Relaxed structures from a DFT study of one H2O molecule in organosilicate glass (SiCOH) with one methyl group to three Si (modelled as Si30C10O55H30)

They can include metastable forms, forms that only their symmetry keeps from distorting, and reference structures, such as a clean host or a free molecule. Many lattices were held, and may come from another functional. Learned potentials proposed many of the starting structures, and made any amorphous part.

A cell of the film with one added H2O (10 C, 32 H, 56 O and 30 Si atoms), relaxed in r2SCAN+rVV10:
128
Lattice="12.0068 0.1741 -0.2064 0.1736 11.9403 -0.0098 -0.2065 -0.0116 12.2432" pbc="T T T"
H 2.812 0.503 0.045
O 9.001 2.04 -0.016
C 11.199 0.238 0.075
O 8.787 8.762 0.125
H 2.727 9.365 0.087
O 8.635 11.393 0.179
H 11.892 1.04 0.342
O 6.777 3.456 0.253
O 6.449 10.001 0.293
Si 8.368 3.449 0.459
Si 3.114 4.951 0.506
H 11.728 11.246 0.516
Si 9.497 0.629 0.622
Si 7.994 10.033 0.758
Si 5.019 9.515 0.891
O 3.534 6.257 1.347
O 2.462 3.876 1.526
H 8.9 7.509 1.594
H 8.957 5.983 1.662
O 5.325 8.112 1.657
O 8.717 3.751 1.997
O 4.56 10.587 2.035
O 9.403 0.749 2.246
O 8.93 6.77 2.223
H 1.647 0.915 2.276
O 4.375 2.264 2.299
Si 4.563 6.904 2.4
O 8.177 9.908 2.361
O 6.814 1.249 2.734
Si 2.939 2.933 2.752
O 5.664 5.82 2.88
H 11.509 8.919 3.017
C 1.673 1.646 3.091
H 0.671 2.073 3.195
Si 8.3 1.017 3.392
Si 5.38 1.613 3.39
H 11.306 4.118 3.425
H 0.513 10.184 3.494
Si 8.887 3.844 3.615
Si 4.791 10.705 3.633
O 3.732 7.45 3.674
C 11.758 9.708 3.735
H 10.491 5.648 3.759
Si 7.809 10.172 3.916
H 10.861 10.311 3.904
O 4.644 0.319 4.022
H 1.911 1.112 4.016
C 10.51 4.584 4.016
O 3.264 3.811 4.107
O 6.203 10.042 4.082
O 8.734 2.325 4.214
O 7.644 4.658 4.225
Si 6.408 5.657 4.315
O 8.357 11.648 4.33
O 3.589 9.98 4.425
O 5.543 2.628 4.639
O 6.93 7.072 4.839
H 11.098 2.102 4.901
Si 3.397 8.435 4.907
O 8.505 9.132 4.93
H 11.821 0.495 5.08
H 10.763 4.487 5.073
Si 4.472 3.717 5.203
O 5.286 5.101 5.362
O 1.874 8.235 5.362
Si 0.368 8.818 5.514
C 11.232 1.267 5.586
H 10.246 0.846 5.805
O 11.482 7.717 5.779
Si 7.846 7.944 5.821
O 4.384 8.145 6.135
O 9.031 7.104 6.521
O 3.903 3.29 6.648
O 0.354 9.975 6.675
Si 10.591 7.043 6.932
O 1.538 2.224 6.983
O 6.878 8.528 6.97
O 3.674 0.668 7.078
O 10.992 5.484 7.164
Si 0.077 1.591 7.326
Si 3.085 2.148 7.434
Si 5.307 8.685 7.355
O 5.08 10.29 7.564
O 11.272 2.924 7.946
Si 0.92 10.618 8.045
O 2.533 10.527 8.059
Si 3.951 11.317 8.053
O 0.284 0.229 8.236
O 10.824 7.873 8.307
Si 11.152 4.46 8.419
H 4.944 6.64 8.594
H 8.284 9.311 8.64
C 4.848 7.703 8.835
O 3.221 2.358 9.037
H 5.311 4.354 9.048
H 3.797 7.889 9.085
O 0.372 9.744 9.293
H 6.928 3.754 9.436
O 9.851 4.652 9.389
O 0.461 4.734 9.481
Si 11.671 8.54 9.521
O 4.28 11.874 9.545
H 5.46 7.912 9.716
C 8.087 9.552 9.684
C 6.076 4.321 9.831
H 7.007 9.507 9.845
H 8.393 10.588 9.863
H 6.418 5.342 10.028
O 0.767 7.284 10.233
Si 3.664 1.349 10.26
O 8.86 6.874 10.533
Si 0.563 5.752 10.749
O 10.626 8.849 10.714
Si 9.657 5.485 10.776
Si 9.037 8.473 10.818
H 1.458 0.517 10.932
O 4.935 1.998 11.021
H 3.55 10.148 11.122
H 11.197 12.041 11.22
O 11.152 5.816 11.343
H 3.602 8.389 11.328
C 2.269 1.068 11.418
Si 5.423 3.518 11.35
O 1.785 5.356 11.682
H 1.864 2.019 11.781
O 8.831 4.627 11.84
C 3.509 9.341 11.858
O 4.166 4.346 11.957

A cell of the film with one added H2O (10 C, 32 H, 56 O and 30 Si atoms), relaxed in r2SCAN+rVV10:
128
Lattice="12.0068 0.1741 -0.2064 0.1736 11.9403 -0.0098 -0.2065 -0.0116 12.2432" pbc="T T T"
C 11.142 0.33 -0.065
O 8.88 2.051 -0.052
H 2.864 8.971 0.026
H 2.873 0.66 0.135
O 8.806 8.73 0.118
H 11.598 11.25 0.203
O 8.661 11.372 0.18
H 11.881 1.031 0.333
O 6.731 3.557 0.271
O 6.502 10.002 0.348
Si 8.33 3.497 0.423
Si 3.102 4.986 0.515
Si 9.463 0.67 0.572
Si 8.06 10.001 0.777
H 1.594 10.99 0.752
Si 5.082 9.481 0.907
O 3.58 6.29 1.33
O 2.471 3.94 1.577
O 5.392 8.106 1.716
O 1.741 10.704 1.663
H 2.707 10.699 1.774
O 8.732 3.78 1.949
O 4.555 10.566 2.028
O 9.424 0.795 2.199
O 4.386 2.328 2.324
Si 4.576 6.912 2.425
O 8.264 9.901 2.381
H 1.528 1.041 2.454
O 6.844 1.309 2.719
Si 2.967 3.016 2.81
O 5.655 5.816 2.931
H 11.401 9.027 3.045
C 1.685 1.784 3.243
H 11.34 4.215 3.308
Si 8.339 1.07 3.359
Si 5.411 1.66 3.384
H 0.73 2.276 3.447
H 0.419 10.27 3.479
Si 8.93 3.889 3.552
H 10.51 5.732 3.642
Si 4.835 10.729 3.628
O 3.723 7.476 3.674
C 11.692 9.799 3.766
C 10.547 4.669 3.91
Si 7.866 10.217 3.913
O 4.682 0.347 3.983
O 6.256 10.082 4.05
H 10.808 10.4 3.998
H 1.975 1.239 4.148
O 3.346 3.913 4.143
O 8.791 2.379 4.176
O 7.709 4.723 4.186
Si 6.448 5.681 4.34
O 8.394 11.704 4.305
O 3.638 10.016 4.429
O 5.588 2.65 4.652
O 6.992 7.117 4.793
H 11.103 2.147 4.918
Si 3.393 8.475 4.898
H 10.827 4.604 4.964
O 8.531 9.192 4.967
H 11.831 0.54 5.058
Si 4.54 3.748 5.243
O 1.865 8.312 5.333
O 5.388 5.112 5.439
Si 0.354 8.882 5.503
C 11.253 1.302 5.589
H 10.272 0.88 5.823
O 11.491 7.756 5.754
Si 7.87 7.982 5.826
O 4.373 8.163 6.13
O 9.052 7.132 6.519
O 3.964 3.289 6.674
O 0.348 10.008 6.695
Si 10.619 7.077 6.917
O 1.594 2.22 6.965
O 6.872 8.528 6.96
O 3.733 0.665 7.108
O 11.034 5.518 7.13
Si 0.12 1.618 7.318
Si 3.131 2.145 7.445
Si 5.303 8.667 7.359
O 5.086 10.263 7.626
O 11.333 2.967 7.928
O 2.54 10.544 8.066
Si 0.927 10.649 8.057
Si 3.967 11.313 8.088
O 0.311 0.266 8.245
O 10.861 7.904 8.289
Si 11.187 4.502 8.395
H 4.966 6.564 8.477
H 8.268 9.36 8.642
C 4.874 7.608 8.791
O 3.236 2.359 9.049
H 5.294 4.348 9.029
H 3.83 7.771 9.082
O 9.868 4.685 9.337
O 0.38 9.786 9.313
H 6.903 3.739 9.434
O 0.479 4.79 9.478
Si 11.675 8.576 9.522
O 4.275 11.873 9.585
H 5.516 7.759 9.662
C 8.054 9.567 9.691
C 6.057 4.324 9.814
H 6.974 9.487 9.839
H 8.326 10.608 9.899
H 6.411 5.344 9.991
Si 3.679 1.362 10.282
O 0.769 7.329 10.256
O 8.847 6.892 10.464
Si 9.64 5.505 10.727
O 10.606 8.879 10.69
Si 0.548 5.795 10.76
Si 9.023 8.481 10.804
H 1.509 0.484 11.025
O 4.952 2.012 11.038
H 10.941 0.387 11.084
H 3.932 8.432 11.175
H 3.493 10.143 11.227
Si 5.399 3.552 11.347
O 11.122 5.846 11.321
C 2.292 1.114 11.46
H 1.838 2.071 11.739
O 8.802 4.618 11.749
O 1.742 5.399 11.729
C 3.623 9.244 11.838
O 4.106 4.351 11.917

A cell of the film with one added H2O (10 C, 32 H, 56 O and 30 Si atoms), relaxed in r2SCAN+rVV10:
128
Lattice="12.0068 0.1741 -0.2064 0.1736 11.9403 -0.0098 -0.2065 -0.0116 12.2432" pbc="T T T"
O 9.028 1.922 0.043
O 6.749 3.261 0.112
H 2.845 9.163 0.074
C 11.445 12.08 0.187
O 8.818 8.639 0.263
O 8.737 11.275 0.336
H 11.978 0.944 0.41
Si 8.327 3.336 0.402
Si 3.145 5.026 0.531
O 6.528 9.962 0.485
O 3.177 0.341 0.556
Si 9.572 0.55 0.722
H 3.844 1.031 0.698
H 11.79 11.173 0.696
Si 8.084 9.923 0.921
Si 5.088 9.417 0.978
H 3.584 11.604 1.199
O 2.528 3.832 1.439
O 3.44 6.267 1.523
O 5.375 8.005 1.721
O 8.542 3.704 1.952
O 4.442 2.252 2.241
O 4.537 10.421 2.16
O 9.491 0.735 2.345
H 1.5 1.079 2.374
Si 4.543 6.885 2.522
O 8.262 9.835 2.531
O 6.869 1.16 2.693
Si 3.017 2.96 2.709
O 5.648 5.797 2.989
H 11.618 8.941 2.959
C 1.729 1.754 3.203
H 11.291 4.024 3.153
Si 5.446 1.591 3.329
Si 8.336 1.022 3.429
H 10.558 5.606 3.412
H 0.814 2.271 3.504
Si 8.875 3.863 3.528
H 0.525 10.239 3.548
C 11.772 9.717 3.716
Si 4.808 10.688 3.738
C 10.553 4.564 3.755
O 3.79 7.512 3.807
H 10.838 10.275 3.827
O 4.662 0.334 3.98
O 3.424 3.912 3.99
Si 7.844 10.198 4.049
H 2.066 1.157 4.057
O 8.688 2.383 4.21
O 7.778 4.818 4.22
O 6.233 10.074 4.19
Si 6.458 5.694 4.391
O 8.377 11.689 4.417
O 5.666 2.648 4.529
O 3.612 10.03 4.591
H 10.877 4.56 4.799
H 11.053 2.149 4.895
O 6.909 7.142 4.904
H 11.734 0.521 5.03
Si 3.378 8.477 5.039
Si 4.579 3.705 5.124
O 8.498 9.189 5.122
O 1.833 8.262 5.406
O 5.407 5.051 5.457
Si 0.311 8.823 5.52
C 11.186 1.302 5.566
H 10.198 0.907 5.818
O 11.398 7.724 5.751
Si 7.798 7.98 5.953
O 4.302 8.188 6.315
O 3.941 3.151 6.474
O 8.975 7.096 6.613
O 0.233 9.965 6.686
O 1.586 2.102 6.901
Si 10.559 7.044 6.944
O 3.721 0.555 7.129
O 11 5.489 7.123
O 6.809 8.545 7.087
Si 0.093 1.58 7.285
Si 3.142 2.069 7.337
Si 5.25 8.64 7.555
O 11.372 2.959 7.914
O 5.003 10.207 7.957
O 2.433 10.47 8.019
Si 0.824 10.606 8.047
O 0.224 0.226 8.211
Si 3.827 11.278 8.204
O 10.822 7.853 8.322
Si 11.198 4.487 8.393
H 5.02 6.454 8.522
H 8.164 9.26 8.803
O 3.338 2.471 8.882
C 4.881 7.466 8.914
H 5.154 4.265 9.009
H 3.832 7.559 9.215
H 6.642 3.361 9.314
O 0.275 9.766 9.318
O 9.894 4.648 9.358
O 0.494 4.8 9.46
Si 11.615 8.545 9.558
C 5.952 4.101 9.736
O 3.881 11.954 9.684
H 5.516 7.577 9.796
H 6.509 5.034 9.87
C 7.963 9.449 9.858
H 6.891 9.33 10.028
H 8.205 10.496 10.07
Si 3.292 1.52 10.226
H 0.964 2.221 10.151
O 0.727 7.319 10.294
O 8.863 6.795 10.599
O 10.561 8.827 10.744
Si 9.673 5.406 10.786
Si 0.571 5.768 10.77
C 1.573 1.661 10.865
Si 8.996 8.388 10.936
H 1.136 0.674 11.012
O 4.461 2.101 11.204
H 3.635 10.149 11.245
Si 5.298 3.499 11.344
H 3.837 8.376 11.283
O 11.169 5.738 11.367
H 11.267 11.87 11.353
O 1.828 5.417 11.685
H 1.541 2.176 11.828
O 8.832 4.468 11.762
C 3.641 9.265 11.888
O 4.297 4.594 12.028

A cell of the film with one added H2O (10 C, 32 H, 56 O and 30 Si atoms), relaxed in r2SCAN+rVV10:
128
Lattice="11.9281 0.253 0.5191 0.2599 12.0237 -0.0703 0.5195 -0.0606 11.5323" pbc="T T T"
Si 4.704 11.109 0.394
O 6.23 11.653 0.38
C 0.588 9.703 0.472
O 1.059 1.054 0.588
H 11.823 10.714 0.61
H 12.061 8.97 0.841
O 3.485 0.197 1.1
O 8.58 7.344 1.141
O 5.179 7.22 1.161
O 4.253 3.028 1.336
Si 9.087 5.81 1.255
O 4.607 9.764 1.27
O 12.017 3.733 1.37
H 6.917 4.732 1.596
Si 12.02 5.343 1.598
Si 8.196 8.825 1.608
Si 2.073 0.611 1.763
O 10.534 5.811 2.011
C 7.878 4.743 2.118
Si 5.253 8.533 2.097
H 8.241 3.712 2.181
O 1.121 5.486 2.238
Si 0.976 9.956 2.253
H 10.01 0.53 2.374
O 6.805 8.831 2.447
O 9.35 9.475 2.508
O 1.698 11.405 2.511
O 2.369 1.847 2.762
Si 3.644 2.863 2.83
O 1.965 8.793 2.773
H 8.38 0.433 3.031
H 7.716 5.123 3.133
C 9.433 0.229 3.252
H 6.187 11.447 3.251
O 3.141 4.277 3.397
O 4.444 8.269 3.455
Si 9.981 10.492 3.605
Si 1.865 5.253 3.668
O 11.573 10.183 3.706
H 4.497 11.247 3.745
O 4.795 2.277 3.776
Si 2.891 8.203 3.968
H 9.735 0.863 4.094
C 5.499 11.511 4.101
O 2.462 6.66 4.201
H 0.39 3.532 4.596
H 7.602 1.801 4.669
H 5.804 10.758 4.836
Si 5.254 1.182 4.9
C 0.731 4.523 4.915
H 8.035 8.128 4.905
H 5.304 6.38 5.043
O 9.313 10.133 5.04
O 8.135 7.182 5.084
H 6.198 4.888 5.33
H 2.783 10.249 5.31
H 4.43 4.878 5.381
C 6.914 1.702 5.514
C 2.795 9.173 5.522
H 0.38 0.489 5.614
H 11.777 5.407 5.586
C 5.317 5.462 5.638
H 1.237 4.41 5.881
H 6.875 2.675 6.011
H 7.773 7.054 5.975
O 4.13 1.223 6.107
H 1.918 8.935 6.13
H 3.682 8.966 6.127
H 7.348 0.987 6.221
H 11.743 8.735 6.216
H 10.405 7.662 6.638
Si 9.693 9.982 6.612
C 0.442 0.557 6.706
C 10.884 8.616 6.884
H 0.892 1.519 6.962
H 1.374 11.79 6.985
O 10.215 11.398 7.195
O 8.256 9.671 7.316
Si 5.388 5.795 7.426
Si 3.968 1.321 7.696
O 9.789 1.964 7.727
O 6.858 6.445 7.805
O 4.236 6.843 7.915
H 11.245 8.567 7.916
Si 10.707 0.619 7.964
O 5.862 10.447 8.042
O 2.834 2.42 8.063
O 5.214 4.419 8.3
O 3.743 11.925 8.254
O 5.378 1.781 8.371
O 7.575 3.287 8.394
Si 7.307 9.941 8.568
O 3.527 9.3 8.65
Si 9.118 2.998 8.77
O 9.952 4.384 8.769
Si 4.458 10.607 8.846
Si 6.052 3.16 8.894
O 1.957 4.681 9.011
Si 3.525 7.734 9.062
Si 7.432 6.998 9.224
O 9.025 6.786 9.293
O 1.984 7.279 9.254
Si 2.297 3.151 9.391
O 7.072 8.561 9.376
O 11.6 6.303 9.538
O 10.759 0.392 9.597
Si 1.161 5.945 9.644
O 7.942 11.01 9.607
Si 10.121 5.676 9.729
O 0.957 2.424 9.944
O 9.14 2.348 10.255
O 6.663 6.239 10.432
O 4.751 10.761 10.418
O 5.971 3.18 10.517
O 4.34 7.567 10.456
O 3.36 3.026 10.608
Si 10.01 1.118 10.844
O 1.075 5.774 11.246
Si 8.124 11.086 11.218
O 9.891 5.227 11.26
Si 5.301 6.552 11.269
Si 4.665 3.576 11.395
H 2.017 9.682 11.392
Si 0.576 2.08 11.489
O 4.509 5.176 11.496
O 9.302 12.122 11.559
O 8.515 9.631 11.786
O 11.037 1.667 11.959

A cell of the film with one added H2O (10 C, 32 H, 56 O and 30 Si atoms), relaxed in r2SCAN+rVV10:
128
Lattice="11.9281 0.253 0.5191 0.2599 12.0237 -0.0703 0.5195 -0.0606 11.5323" pbc="T T T"
C 0.59 9.681 0.445
Si 4.71 11.111 0.388
O 6.239 11.646 0.36
O 1.072 1.044 0.583
H 11.837 10.7 0.578
H 12.048 8.955 0.817
O 3.507 0.214 1.091
O 5.125 7.215 1.198
O 8.602 7.337 1.201
Si 9.125 5.808 1.295
O 4.608 9.774 1.276
O 4.205 3.068 1.364
O 12.021 3.721 1.368
Si 12.058 5.331 1.59
Si 8.184 8.825 1.622
Si 2.086 0.596 1.757
H 6.943 4.796 1.78
O 10.586 5.826 2.023
H 8.273 3.667 2.089
Si 5.234 8.541 2.114
C 7.958 4.712 2.181
O 1.189 5.46 2.207
Si 0.971 9.936 2.227
H 10.046 0.579 2.369
O 6.791 8.809 2.455
O 9.325 9.537 2.487
O 1.726 11.37 2.483
O 2.361 1.819 2.777
O 1.937 8.756 2.758
Si 3.625 2.847 2.863
H 8.411 0.5 3.014
C 9.46 0.281 3.24
H 7.937 4.969 3.246
H 6.225 11.452 3.262
O 3.109 4.229 3.498
O 4.424 8.301 3.476
Si 9.977 10.537 3.589
Si 1.854 5.25 3.68
O 11.566 10.195 3.672
O 4.8 2.252 3.771
H 4.545 11.223 3.779
Si 2.866 8.203 3.969
H 9.763 0.904 4.089
C 5.547 11.505 4.122
O 2.472 6.65 4.209
H 7.619 1.826 4.686
Si 5.276 1.179 4.911
C 0.625 4.601 4.882
H 5.877 10.757 4.852
O 9.32 10.203 5.027
H 12.184 3.87 5.087
H 5.405 6.456 5.099
H 6.274 4.934 5.34
H 4.503 4.951 5.313
H 2.721 10.26 5.282
C 6.923 1.736 5.526
H 11.696 5.533 5.473
C 2.736 9.188 5.51
H 0.355 0.481 5.602
C 5.387 5.504 5.639
H 1.069 4.496 5.878
O 8.96 5.519 5.941
H 6.87 2.721 5.999
O 4.148 1.214 6.116
H 1.852 8.953 6.109
H 3.617 8.997 6.13
H 11.704 8.71 6.159
H 7.359 1.04 6.251
H 9.562 4.983 6.474
H 10.341 7.653 6.549
H 8.306 5.852 6.578
Si 9.679 9.989 6.589
C 0.433 0.562 6.693
C 10.841 8.591 6.822
H 0.878 1.529 6.933
H 1.378 11.804 6.969
O 10.22 11.379 7.223
O 8.244 9.678 7.292
Si 5.408 5.771 7.441
Si 3.965 1.302 7.702
O 9.787 1.958 7.754
O 6.887 6.373 7.858
O 4.268 6.827 7.934
H 11.199 8.503 7.853
Si 10.71 0.609 7.974
O 5.858 10.456 8.043
O 2.83 2.4 8.065
O 5.203 4.381 8.287
O 3.725 11.908 8.251
O 5.367 1.749 8.403
O 7.564 3.257 8.434
Si 7.304 9.936 8.549
O 3.53 9.286 8.639
Si 9.105 2.974 8.808
O 9.923 4.376 8.796
Si 4.452 10.598 8.845
Si 6.033 3.135 8.916
O 1.947 4.661 8.984
Si 3.532 7.724 9.062
O 1.991 7.259 9.232
O 9.025 6.786 9.339
Si 7.431 6.992 9.261
O 7.056 8.552 9.35
Si 2.286 3.137 9.385
O 11.597 6.285 9.542
O 10.779 0.385 9.606
Si 1.168 5.928 9.629
O 7.955 10.989 9.596
Si 10.118 5.669 9.761
O 0.944 2.413 9.942
O 9.141 2.321 10.289
O 4.74 10.75 10.419
O 5.943 3.178 10.539
O 6.659 6.262 10.484
O 4.328 7.58 10.468
O 3.338 3.026 10.614
Si 10.022 1.087 10.86
O 1.102 5.753 11.23
Si 8.128 11.055 11.208
O 9.902 5.224 11.294
Si 5.277 6.562 11.292
Si 4.635 3.584 11.409
H 2.021 9.644 11.369
Si 0.582 2.066 11.49
O 4.48 5.185 11.483
O 9.323 12.072 11.56
O 8.482 9.588 11.773
O 11.046 1.645 11.974

A cell of the film with one added H2O (10 C, 32 H, 56 O and 30 Si atoms), relaxed in r2SCAN+rVV10:
128
Lattice="11.9281 0.253 0.5191 0.2599 12.0237 -0.0703 0.5195 -0.0606 11.5323" pbc="T T T"
O 6.232 11.669 0.323
C 0.624 9.746 0.425
Si 4.702 11.139 0.37
O 1.061 1.081 0.613
H 11.858 10.761 0.571
H 12.102 9.015 0.777
O 3.504 0.238 1.088
Si 9.084 5.81 1.247
O 5.123 7.239 1.193
O 8.554 7.338 1.177
O 4.612 9.804 1.264
O 4.282 3.04 1.351
O 12.009 3.756 1.386
H 6.939 4.664 1.489
Si 12.01 5.365 1.613
Si 8.183 8.832 1.616
Si 2.094 0.634 1.768
O 10.517 5.822 2.031
H 8.271 3.669 2.093
C 7.878 4.691 2.052
Si 5.237 8.57 2.09
Si 1.002 9.972 2.211
H 10.041 0.542 2.346
O 1.1 5.509 2.263
O 6.791 8.838 2.458
O 9.347 9.488 2.497
O 1.733 11.411 2.503
O 1.983 8.793 2.718
O 2.394 1.859 2.778
Si 3.665 2.884 2.841
H 8.411 0.452 3.001
H 7.652 5.014 3.074
C 9.463 0.244 3.223
H 6.15 11.422 3.292
O 3.152 4.305 3.377
O 4.448 8.338 3.476
Si 10.003 10.507 3.579
Si 1.883 5.277 3.673
O 11.594 10.182 3.655
H 4.428 11.313 3.707
O 4.812 2.314 3.802
Si 2.874 8.241 3.957
H 9.767 0.876 4.065
C 5.425 11.529 4.107
O 2.485 6.689 4.188
H 0.413 3.567 4.635
H 7.613 1.706 4.697
Si 5.237 1.192 4.915
H 5.777 8.464 4.911
H 5.652 10.772 4.867
C 0.786 4.547 4.954
H 5.152 6.152 5.021
O 9.361 10.165 5.025
H 2.696 10.297 5.269
H 6.229 4.796 5.382
C 6.914 1.639 5.535
H 4.482 4.59 5.523
C 2.726 9.224 5.494
H 0.392 0.524 5.612
C 5.301 5.297 5.681
H 11.852 5.442 5.679
O 6.119 8.36 5.812
H 6.961 8.836 5.847
H 1.334 4.407 5.893
H 6.92 2.608 6.04
O 4.115 1.259 6.12
H 1.841 8.973 6.085
H 3.609 9.04 6.115
H 7.306 0.898 6.241
H 11.687 8.646 6.214
Si 9.705 10.013 6.6
C 0.462 0.596 6.704
H 10.305 7.656 6.699
C 10.832 8.595 6.896
H 0.902 1.563 6.954
H 1.408 11.838 6.978
O 10.264 11.402 7.204
O 8.237 9.743 7.258
Si 5.404 5.761 7.442
Si 3.955 1.324 7.711
O 9.804 1.973 7.736
O 6.875 6.339 7.87
O 4.236 6.8 7.916
H 11.206 8.558 7.924
Si 10.735 0.638 7.971
O 2.832 2.431 8.088
O 5.876 10.538 8.07
O 3.708 11.923 8.241
O 5.196 4.392 8.343
O 5.367 1.755 8.399
O 7.569 3.25 8.396
Si 7.307 9.963 8.54
O 3.563 9.286 8.616
Si 9.116 3.001 8.776
O 9.928 4.4 8.77
Si 4.45 10.618 8.835
Si 6.047 3.138 8.911
O 1.976 4.696 9.046
Si 3.548 7.724 9.045
Si 7.442 6.995 9.227
O 9.044 6.821 9.308
O 1.999 7.292 9.263
O 7.065 8.562 9.301
Si 2.31 3.165 9.418
O 11.616 6.304 9.527
O 10.787 0.409 9.603
O 8 10.988 9.588
Si 10.129 5.694 9.722
Si 1.171 5.963 9.657
O 0.962 2.446 9.966
O 9.153 2.353 10.263
O 4.359 7.571 10.445
O 4.701 10.769 10.417
O 5.991 3.159 10.537
O 6.712 6.297 10.502
O 3.372 3.029 10.635
Si 10.024 1.123 10.848
Si 8.138 11.083 11.199
O 9.915 5.249 11.257
O 1.057 5.804 11.262
Si 5.312 6.569 11.281
H 2.055 9.737 11.348
Si 4.688 3.578 11.406
Si 0.577 2.1 11.506
O 4.54 5.179 11.495
O 9.32 12.112 11.552
O 8.493 9.626 11.789
O 11.041 1.679 11.971

A cell of the film with one added H2O (10 C, 32 H, 56 O and 30 Si atoms), relaxed in r2SCAN+rVV10:
128
Lattice="11.9281 0.253 0.5191 0.2599 12.0237 -0.0703 0.5195 -0.0606 11.5323" pbc="T T T"
Si 4.682 11.114 0.403
O 6.209 11.663 0.419
Si 11.971 2.412 0.507
C 0.61 9.771 0.471
O 1.015 1.062 0.645
H 11.857 10.8 0.625
H 12.071 9.052 0.799
O 3.458 0.208 1.086
O 8.583 7.366 1.148
Si 9.081 5.824 1.237
O 5.123 7.216 1.195
O 4.318 3.024 1.346
O 4.58 9.771 1.282
O 12.008 3.757 1.39
H 6.903 4.737 1.487
Si 11.998 5.367 1.621
Si 8.174 8.838 1.637
Si 2.067 0.627 1.788
C 7.844 4.74 2.045
O 10.502 5.813 2.04
H 8.211 3.708 2.087
Si 5.215 8.539 2.113
H 10.028 0.548 2.323
O 1.086 5.509 2.271
Si 0.973 9.984 2.262
O 6.774 8.818 2.45
O 9.317 9.502 2.536
O 1.717 11.42 2.555
O 2.394 1.873 2.764
Si 3.674 2.884 2.83
O 1.935 8.794 2.778
H 8.392 0.488 2.97
H 7.631 5.07 3.067
C 9.44 0.274 3.201
H 6.133 11.475 3.228
O 3.166 4.316 3.349
O 4.416 8.299 3.481
Si 9.965 10.545 3.606
Si 1.877 5.259 3.672
O 11.555 10.216 3.689
H 4.449 11.274 3.746
O 4.803 2.313 3.809
H 9.746 0.919 4.033
Si 2.858 8.22 3.984
C 5.458 11.528 4.089
O 2.454 6.669 4.218
H 0.435 3.506 4.597
H 7.604 1.736 4.685
H 5.773 10.762 4.806
Si 5.241 1.187 4.914
C 0.801 4.479 4.941
H 5.414 6.442 5.077
O 9.313 10.263 5.054
H 4.49 4.956 5.318
H 2.745 10.268 5.316
H 6.255 4.907 5.354
C 6.912 1.665 5.528
C 2.723 9.193 5.531
C 5.38 5.502 5.637
H 0.426 0.513 5.685
H 11.865 5.362 5.694
H 1.359 4.318 5.871
H 6.899 2.643 6.017
H 11.614 8.574 5.974
O 4.118 1.235 6.121
H 1.814 8.976 6.098
H 7.323 0.942 6.241
H 3.578 8.968 6.173
H 10.216 7.601 6.448
Si 9.711 9.966 6.6
C 10.8 8.494 6.702
C 0.477 0.6 6.777
H 0.879 1.584 7.022
H 1.441 11.867 7.068
O 10.35 11.309 7.25
O 8.28 9.723 7.33
Si 5.4 5.797 7.436
Si 3.97 1.312 7.713
H 11.209 8.36 7.706
O 9.779 1.898 7.752
O 6.846 6.434 7.864
O 4.221 6.824 7.905
Si 10.742 0.586 8.002
O 2.844 2.411 8.103
O 5.875 10.421 8.057
O 5.212 4.398 8.278
O 3.754 11.908 8.255
O 5.386 1.762 8.38
O 7.58 3.268 8.371
Si 7.332 9.947 8.583
O 3.534 9.287 8.655
Si 9.113 2.966 8.766
O 9.962 4.341 8.771
Si 6.057 3.151 8.881
Si 4.469 10.591 8.85
O 2.008 4.678 9.087
Si 3.529 7.72 9.061
O 9.043 6.752 9.293
Si 7.454 6.995 9.252
O 1.991 7.274 9.274
Si 2.32 3.14 9.438
O 7.135 8.567 9.402
O 11.632 6.235 9.505
O 10.761 0.363 9.65
O 7.915 11.04 9.635
Si 10.144 5.648 9.712
Si 1.169 5.943 9.666
O 10.732 9.335 9.842
H 10.959 10.276 9.901
O 0.968 2.422 9.979
O 9.114 2.33 10.258
O 4.365 7.555 10.443
O 4.757 10.755 10.423
O 5.995 3.182 10.505
O 6.704 6.263 10.495
H 10.06 9.191 10.523
O 3.385 2.984 10.651
Si 9.994 1.126 10.873
Si 8.095 11.108 11.243
O 9.919 5.232 11.258
O 1.038 5.808 11.272
Si 5.309 6.549 11.284
Si 4.698 3.563 11.402
H 2.042 9.758 11.396
O 4.526 5.162 11.489
O 9.291 12.126 11.59
O 8.504 9.646 11.805
O 11.013 1.707 11.976
